Relaxed surfaces of Th4CrNi2N7 (Immm)

Miller indices refer to the conventional cell with roughly a = 3.9 Å, b = 3.5 Å, c = 28.5 Å. A slab's termination, or an adsorbate's site, needn't be the most stable one. Unless it was free, the lattice is the bulk crystal's, which may come from another functional.

A (017) slab (8 Cr, 56 N, 16 Ni and 32 Th atoms, net moment 8.6 μB), relaxed in r2SCAN+rVV10:
112
Lattice="7.7909 0 0 1.9472 18.4535 0 0 0 26.1294" pbc="T T F"
N 3.892 17.689 8.17
N 7.791 17.687 8.171
N 3.895 7.295 8.341
N 7.791 7.323 8.309
Th 1.947 16.625 8.765
Th 5.841 16.63 8.766
N 1.947 13.816 9.1
N 5.842 13.815 9.099
N 1.95 3.646 9.168
N 5.841 3.644 9.165
Th 1.94 6.339 9.194
Th 5.85 6.34 9.194
Cr 3.895 8.794 9.211
Cr 7.791 8.801 9.195
Ni 3.896 14.147 9.225
Ni 7.79 14.146 9.227
Th 1.939 1.3 9.281
Th 5.849 1.298 9.281
Ni 3.895 3.782 9.288
Ni 7.789 3.767 9.312
Th 1.946 11.473 9.309
Th 5.844 11.473 9.309
N 1.947 8.944 9.371
N 5.843 8.943 9.371
N 3.894 0.005 10.352
N 7.79 0.003 10.352
N 3.895 10.589 10.37
N 7.79 10.573 10.389
N 7.789 5.271 10.491
N 3.895 15.657 10.527
N 7.789 15.655 10.528
N 3.896 5.193 10.566
Th 1.947 14.371 11.517
Th 5.842 14.372 11.516
N 1.947 1.529 11.679
Ni 3.895 1.504 11.722
N 5.843 1.529 11.679
Ni 7.79 1.508 11.718
N 1.948 11.862 11.705
Ni 3.895 11.95 11.743
N 5.842 11.862 11.705
Th 1.96 4.125 11.757
Th 5.83 4.125 11.757
N 1.945 6.733 11.777
N 5.846 6.734 11.778
Cr 7.791 6.731 11.782
Cr 3.895 6.751 11.781
Th 1.945 9.271 11.829
Th 5.846 9.271 11.829
Ni 7.79 11.944 11.751
Th 3.894 17.554 11.934
Th 7.79 17.553 11.934
N 3.895 2.928 13.022
N 7.79 2.912 13.023
N 3.895 8.287 13.107
N 7.791 8.272 13.107
N 3.895 13.427 13.072
N 7.791 13.423 13.076
N 1.947 16.226 13.058
N 5.842 16.23 13.053
Th 1.948 12.099 14.195
Th 5.842 12.1 14.195
Th 1.95 1.928 14.3
Th 5.84 1.928 14.3
Cr 7.79 4.449 14.349
Cr 3.895 4.469 14.348
N 1.95 4.466 14.352
N 5.84 4.466 14.351
Th 1.935 7.075 14.373
Th 5.855 7.075 14.372
Ni 3.895 9.691 14.411
Ni 7.791 9.695 14.407
Ni 1.947 17.704 14.386
Ni 5.842 17.709 14.379
N 3.894 17.791 14.424
N 7.791 17.791 14.424
N 1.948 9.67 14.451
N 5.843 9.671 14.45
Th 3.895 15.282 14.613
Th 7.791 15.281 14.613
N 3.896 5.929 15.639
N 7.789 6.007 15.563
N 1.947 13.996 15.603
N 5.843 13.998 15.601
N 3.895 0.627 15.74
N 7.79 0.61 15.76
N 3.895 11.196 15.777
N 7.791 11.195 15.777
N 1.948 2.256 16.758
N 5.842 2.256 16.758
Ni 3.897 7.433 16.818
Ni 7.79 7.418 16.842
Th 1.955 9.9 16.849
Th 5.836 9.902 16.848
Th 3.896 18.18 16.82
Th 7.788 18.18 16.82
Cr 3.895 2.398 16.935
Cr 7.791 2.406 16.919
Th 1.954 4.861 16.936
Th 5.836 4.86 16.935
Ni 1.946 15.506 16.904
Ni 5.843 15.508 16.903
N 1.944 7.554 16.962
N 5.845 7.556 16.964
N 3.895 15.837 17.029
N 7.79 15.838 17.03
Th 3.895 13.028 17.365
Th 7.792 13.023 17.364
N 3.895 3.877 17.82
N 7.791 3.905 17.788
N 1.95 11.964 17.96
N 5.842 11.966 17.959

A (110) slab (4 Cr, 28 N, 8 Ni and 16 Th atoms, net moment 2.6 μB), relaxed in r2SCAN+rVV10 with the first 25 atoms held:
56
Lattice="5.1948 0 0 -2.5974 13.995 0 0 0 25.928" pbc="T T F"
Cr 4.547 0 11.675
Th 1.95 1.937 11.675
N 4.547 2 11.675
Ni -0.648 3.91 11.675
Th 1.95 5.624 11.675
N -0.648 5.933 11.675
N 1.95 8.062 11.675
Th -0.648 8.371 11.675
Ni 1.95 10.085 11.675
N 1.95 11.995 11.675
Th -0.648 12.058 11.675
N 3.086 0 12.964
N 3.086 3.894 12.964
N 0.489 10.101 12.964
Cr 1.626 0 14.252
Th 4.223 1.937 14.252
N 1.626 2 14.252
Ni 1.626 3.91 14.252
Th -0.971 5.624 14.252
N 1.626 5.933 14.252
N -0.971 8.062 14.252
Th 1.626 8.371 14.252
Ni -0.971 10.085 14.252
N -0.971 11.995 14.252
Th 1.626 12.058 14.252
N 4.145 0 8.216
Cr 2.466 0 9.123
Th -0.321 1.88 9.138
Th 2.277 12.115 9.138
N 2.466 2.021 9.207
Ni 2.383 3.901 9.223
Th -0.446 5.668 9.179
N 2.356 5.978 9.218
N -0.241 8.017 9.218
Th 2.151 8.327 9.179
Ni -0.214 10.094 9.223
N -0.132 11.974 9.207
N 0.88 0 10.382
N 0.73 3.966 10.362
N 3.327 10.03 10.362
N 0.128 0 15.5
N 0.154 3.815 15.599
N 2.751 10.18 15.599
Cr 4.037 0 16.707
N 3.863 5.864 16.702
N 1.266 8.131 16.702
Th 1.334 2.084 16.803
Ni 3.797 3.839 16.817
Ni 1.2 10.156 16.817
Th -1.264 11.911 16.803
N 3.802 1.778 16.891
Th 1.389 5.669 16.853
Th -1.208 8.326 16.853
N 1.205 12.217 16.891
N 2.153 3.842 17.782
N -0.444 10.153 17.782

A (112) slab (6 Cr, 42 N, 12 Ni and 24 Th atoms, net moment 0.5 μB), relaxed in r2SCAN+rVV10 with the first 37 atoms held:
84
Lattice="5.1945 0 0 -0.3238 14.2303 0 0 0 30.5166" pbc="T T F"
N 4.223 13.197 12.223
Th 1.626 13.259 12.211
N 3.086 4.997 12.422
Ni 4.223 11.318 12.569
N 4.223 9.329 12.935
Th 1.626 9.633 12.879
N 3.086 1.167 13.128
N 1.626 7.235 13.32
Th 4.223 6.931 13.376
Ni 1.626 5.246 13.687
N 2.762 11.567 13.833
Th 4.223 3.305 14.044
N 1.626 3.367 14.033
Cr 1.626 1.4 14.395
Th 3.899 13.725 14.746
N 1.302 13.664 14.757
N 0.165 5.463 14.957
Ni 1.302 11.785 15.103
Th 3.899 10.099 15.413
N 1.302 9.795 15.469
N 0.165 1.633 15.662
Th 1.302 7.398 15.911
N 3.899 7.702 15.855
Ni 3.899 5.713 16.221
N -0.159 12.034 16.367
Th 1.302 3.772 16.579
N 3.899 3.833 16.567
Cr 3.899 1.867 16.929
N 3.575 14.131 17.292
Th 0.978 14.192 17.28
N 2.439 5.93 17.491
Ni 3.575 12.251 17.638
Th 0.978 10.566 17.948
N 3.575 10.262 18.004
N 2.439 2.1 18.197
Th 3.575 7.865 18.445
N 0.978 8.169 18.389
Th 2.166 8.693 7.957
N -0.146 8.209 8.089
Th 4.766 6.004 8.364
N 2.362 6.383 8.369
N 4.055 0.295 8.458
Ni 2.377 4.312 8.729
N 3.381 10.565 8.832
Th 4.887 2.308 9.035
N 2.474 2.479 9.035
Cr 2.426 0.536 9.325
Th 4.437 12.743 9.631
N 0.759 4.551 9.895
N 2.031 12.81 9.877
Ni 1.971 10.907 10.03
N 1.942 8.869 10.32
Th 4.567 9.161 10.307
N 0.864 0.761 10.565
N 4.535 6.722 10.734
Th 1.94 6.431 10.835
Ni 4.532 4.764 11.14
N 0.482 11.062 11.318
Th 1.965 2.845 11.526
N 4.564 2.891 11.48
Cr 4.567 0.931 11.855
Ni 0.971 6.196 18.755
Th 3.596 4.262 19.034
N 2.124 12.489 18.97
N 0.98 4.316 19.171
Cr 1.006 2.353 19.476
Th 3.567 0.387 19.664
N 0.989 0.366 19.914
N 4.694 6.347 20.076
Ni 0.644 12.662 20.244
N 0.641 10.724 20.447
Th 3.358 11.006 20.519
N 4.71 2.468 20.799
N 3.227 8.608 20.803
Th 0.749 8.395 20.996
Ni 3.165 6.606 21.283
N 4.232 13.036 21.416
Th 0.684 4.868 21.585
N 3.205 4.672 21.678
Cr 3.324 2.897 21.88
Th 0.626 0.752 22.164
N 1.526 6.762 22.238
Ni 2.945 13.856 22.47
N 2.938 1.369 22.685

A (015) slab (8 Cr, 56 N, 16 Ni and 32 Th atoms, net moment 2.2 μB), relaxed in r2SCAN+rVV10:
112
Lattice="7.7909 0 0 -1.9481 16.4217 0 0 0 27.3075" pbc="T T F"
Th 1.947 9.213 7.951
Th 5.843 9.212 7.951
Ni 0 6.741 8.466
Ni 3.895 6.741 8.466
N 1.947 6.818 8.502
N 5.843 6.819 8.503
N 0 0.046 8.66
N 3.895 0.044 8.658
Th 1.948 4.338 8.957
Th 5.842 4.338 8.957
N 0 8.83 9.179
N 3.894 8.829 9.179
N 1.947 11.109 9.183
N 5.842 11.106 9.183
Cr -0.001 1.644 9.26
Cr 3.895 1.645 9.256
N 1.947 1.879 9.371
N 5.842 1.879 9.371
Th 0 15.579 9.681
Th 3.894 15.579 9.681
Ni 1.947 13.023 10.094
Ni 5.842 13.023 10.095
N 0 3.59 10.193
N 3.895 3.591 10.197
N 0 13.204 10.271
N 3.894 13.205 10.271
Th -0.001 10.858 10.551
Th 3.895 10.858 10.551
Th 1.947 7.499 10.812
Th 5.843 7.499 10.812
N 1.947 14.662 11.135
N 5.842 14.662 11.134
N 1.946 5.083 11.271
N 5.844 5.084 11.27
Ni 0 5.192 11.254
Ni 3.895 5.192 11.258
Th 1.948 2.507 11.776
Th 5.842 2.507 11.776
Cr -0.001 0.007 12.108
Cr 3.895 0.006 12.11
N 1.948 9.516 12.1
N 5.843 9.519 12.099
N -0.001 16.412 12.103
N 3.894 16.412 12.103
N 0 6.914 12.309
N 3.895 6.915 12.312
Th 0 13.867 12.622
Th 3.895 13.867 12.622
N -0.002 11.338 13.035
N 3.897 11.338 13.034
Ni 1.947 11.268 13.112
Ni 5.843 11.267 13.111
N 0 1.705 13.194
N 3.895 1.705 13.193
Th 0 8.986 13.602
Th 3.895 8.986 13.602
Th 1.947 5.638 13.706
Th 5.844 5.637 13.705
N 1.948 12.919 14.113
N 5.843 12.918 14.114
Ni 0 3.356 14.195
Ni 3.895 3.357 14.196
N 1.949 3.286 14.273
N 5.842 3.286 14.273
Th 1.948 0.757 14.685
Th 5.843 0.757 14.685
N 1.948 7.71 14.998
N 5.843 7.709 14.996
N 0 5.107 15.208
N 3.895 5.105 15.208
N 0 14.634 15.204
Cr 1.948 14.617 15.199
N 3.896 14.634 15.204
Cr 5.843 14.618 15.198
Th -0.001 12.116 15.531
Th 3.896 12.116 15.531
Ni 5.843 9.432 16.049
N 0.001 9.541 16.036
N 3.894 9.54 16.037
Ni 1.948 9.432 16.054
N 1.948 16.383 16.174
N 5.843 16.384 16.173
Th 0 7.125 16.496
Th 3.895 7.125 16.495
Th 1.948 3.766 16.757
Th 5.843 3.766 16.757
N 1.947 1.419 17.036
N 5.845 1.419 17.036
N 1.948 11.034 17.114
N 5.843 11.033 17.111
Ni 0.001 1.601 17.213
Ni 3.896 1.601 17.213
Th 0 15.467 17.627
Th 3.896 15.466 17.627
N 0 12.744 17.937
N 3.896 12.745 17.936
Cr 1.948 12.98 18.047
N 0 3.515 18.124
N 3.896 3.518 18.125
N 1.948 5.794 18.128
N 5.844 5.795 18.128
Cr 5.844 12.979 18.052
Th -0.001 10.286 18.351
Th 3.896 10.286 18.35
N 1.948 14.578 18.648
N 5.843 14.58 18.65
N 0.001 7.806 18.806
N 3.895 7.805 18.805
Ni 1.948 7.883 18.841
Ni 5.844 7.883 18.841
Th 0 5.411 19.356
Th 3.896 5.412 19.357

A (110) slab (8 Cr, 56 N, 16 Ni and 32 Th atoms), relaxed in r2SCAN+rVV10:
112
Lattice="10.3895 0 0 -2.5974 13.995 0 0 0 25.928" pbc="T T F"
N 6.863 3.852 8.133
N 4.224 10.11 8.161
N 4.118 13.98 8.185
N 0.235 1.871 9.048
N 8.024 12.147 9.042
Cr 5.275 0.025 9.095
Th 7.638 2.006 9.069
Ni 5.238 3.922 9.144
Th 7.675 5.629 9.056
Th 2.472 5.714 9.141
Th -0.154 8.254 9.087
Th 5.115 8.344 9.07
Th 5.019 11.974 9.083
Ni 0.157 3.782 9.187
N 0.075 5.882 9.173
N 5.205 5.926 9.232
N 2.582 8.003 9.228
N 7.905 8.175 9.17
Ni 2.621 10.051 9.164
Ni 7.958 10.244 9.175
Th 0.121 11.981 9.225
Cr 0.05 0.001 9.317
Th 2.7 2.021 9.252
N 5.209 1.96 9.359
N 2.597 11.997 9.388
N 0.984 9.995 10.197
N 1.028 13.989 10.189
N 3.667 3.955 10.257
N 9.023 0.002 10.445
N 8.879 3.88 10.401
N 6.298 10.114 10.396
Cr -0.473 13.984 11.518
N 2.332 1.976 11.58
Ni 2.258 3.933 11.64
Th -0.35 5.596 11.647
N 7.436 5.927 11.633
N 2.26 5.984 11.597
N -0.346 8.035 11.573
N 4.844 8.066 11.647
Th 7.448 8.374 11.627
Ni -0.335 10.051 11.615
N -0.233 11.973 11.571
N 7.449 2.012 11.664
Th 10.007 1.994 11.66
Ni 7.444 3.923 11.676
Th 4.858 5.629 11.66
Th 2.25 8.392 11.659
Ni 4.86 10.075 11.673
N 4.862 11.994 11.657
Th 7.406 11.996 11.655
Cr 7.544 0.005 11.758
Th 4.913 1.936 11.774
Th 2.328 12.083 11.781
N -1.758 10.125 12.927
N -1.805 13.982 12.928
N 6.025 0.012 12.998
N 0.807 3.859 12.961
N 5.978 3.869 12.999
N 3.412 10.136 12.965
Th 1.891 1.911 14.145
Ni 7.165 10.072 14.25
Th -0.693 12.059 14.152
Cr 7.066 13.989 14.168
Th 7.203 1.998 14.27
N 9.747 2 14.269
Ni -0.64 3.919 14.253
Ni 4.554 3.943 14.311
Th 1.969 5.602 14.267
Th 7.16 5.62 14.298
N -0.625 5.928 14.279
N 1.96 8.01 14.329
N 7.173 8.068 14.292
Th -0.638 8.365 14.265
Th 4.569 8.399 14.278
Ni 1.962 10.062 14.286
N 1.887 12.018 14.346
Th 4.602 12.001 14.266
N 7.16 11.982 14.262
Cr 4.693 0.011 14.408
N 4.452 2.021 14.355
N 4.565 5.959 14.353
N 8.311 3.88 15.529
N 5.73 10.115 15.525
N 5.586 13.992 15.481
N 3.192 0.005 15.737
N 3.236 3.999 15.73
N 0.552 10.039 15.668
N 1.622 1.998 16.538
N -0.99 12.035 16.567
Cr 4.17 13.994 16.609
Th 4.099 2.013 16.701
N 1.637 5.991 16.698
N -0.986 8.068 16.694
Ni 4.063 10.213 16.739
Th 1.519 11.974 16.674
Th 9.59 2.02 16.843
Ni 6.651 3.751 16.751
Ni 1.598 3.943 16.763
Th 4.373 5.741 16.839
N 6.703 5.819 16.755
N 4.144 8.113 16.753
Th 1.747 8.281 16.784
Ni -1.019 10.072 16.782
Cr -1.056 13.97 16.831
N 6.585 1.848 16.884
Th -0.895 5.65 16.856
Th 6.933 8.365 16.87
Th 6.971 11.989 16.857
N 3.985 12.123 16.878
N 0.102 0.014 17.741
N -0.004 3.884 17.765
N 7.745 10.142 17.792
